Relaxed surfaces of ZnCu2SiTe4 (I-42m)

Miller indices refer to the conventional cell with roughly a = 6.0 Å, c = 11.8 Å. A slab's termination, or an adsorbate's site, needn't be the most stable one. Unless it was free, the lattice is the bulk crystal's, which may come from another functional.

A (001) slab (4 Cu, 2 Si, 8 Te and 2 Zn atoms), relaxed in RPBE:
16
Lattice="6.1199 0 0 0 6.1199 0 0 0 26.3954" pbc="T T F"
Cu 0 3.06 8.284
Te 4.311 1.451 8.568
Te 1.808 4.669 8.568
Zn 0 0 10.104
Si 3.06 3.06 10.189
Te 1.559 1.605 11.74
Te 4.561 4.515 11.74
Cu 3.06 0 13.143
Cu 0 3.06 13.252
Te 4.619 1.455 14.655
Te 1.501 4.664 14.655
Si 0 0 16.206
Zn 3.06 3.06 16.291
Te 1.252 1.609 17.827
Te 4.868 4.511 17.827
Cu 3.06 0 18.112

A (001) slab with N added as an adsorbate (4 Cu, 1 N, 2 Si, 8 Te and 2 Zn atoms, net moment 0.4 μB), relaxed in RPBE with the first 11 atoms held:
17
Lattice="6.1199 0 0 0 6.1199 0 0 0 26.3954" pbc="T T F"
Cu 0 3.06 7.034
Te 4.311 1.451 7.318
Te 1.808 4.669 7.318
Zn 0 0 8.854
Si 3.06 3.06 8.939
Te 1.559 1.605 10.49
Te 4.561 4.515 10.49
Cu 3.06 0 11.893
Cu 0 3.06 12.002
Te 4.619 1.455 13.405
Te 1.501 4.664 13.405
Zn 3.034 3.094 15.058
N 1.064 5.644 15.097
Si 5.804 0.436 15.492
Cu 2.343 0.146 16.442
Te 0.959 2.212 16.874
Te 4.352 4.896 16.852

A (001) slab with N added as an adsorbate (4 Cu, 1 N, 2 Si, 8 Te and 2 Zn atoms, net moment 0.8 μB), relaxed in RPBE with the first 11 atoms held:
17
Lattice="6.1199 0 0 0 6.1199 0 0 0 26.3954" pbc="T T F"
Cu 0 3.06 7.034
Te 4.311 1.451 7.318
Te 1.808 4.669 7.318
Zn 0 0 8.854
Si 3.06 3.06 8.939
Te 1.559 1.605 10.49
Te 4.561 4.515 10.49
Cu 3.06 0 11.893
Cu 0 3.06 12.002
Te 4.619 1.455 13.405
Te 1.501 4.664 13.405
Si 0.09 0.067 14.96
Zn 3.098 3.014 15.05
Te 1.334 1.581 16.583
N 3.554 3.97 16.692
Cu 2.546 5.543 16.801
Te 5.239 5.002 17.065

A (001) slab (4 Cu, 2 Si, 8 Te and 2 Zn atoms), relaxed in RPBE with the first 11 atoms held:
16
Lattice="6.1199 0 0 0 6.1199 0 0 0 26.3954" pbc="T T F"
Cu 0 3.06 7.034
Te 4.311 1.451 7.318
Te 1.808 4.669 7.318
Zn 0 0 8.854
Si 3.06 3.06 8.939
Te 1.559 1.605 10.49
Te 4.561 4.515 10.49
Cu 3.06 0 11.893
Cu 0 3.06 12.002
Te 4.619 1.455 13.405
Te 1.501 4.664 13.405
Si 0.006 6.098 14.989
Zn 3.151 2.917 15.133
Cu 2.604 5.395 15.809
Te 1.404 1.393 16.608
Te 4.863 4.565 16.627
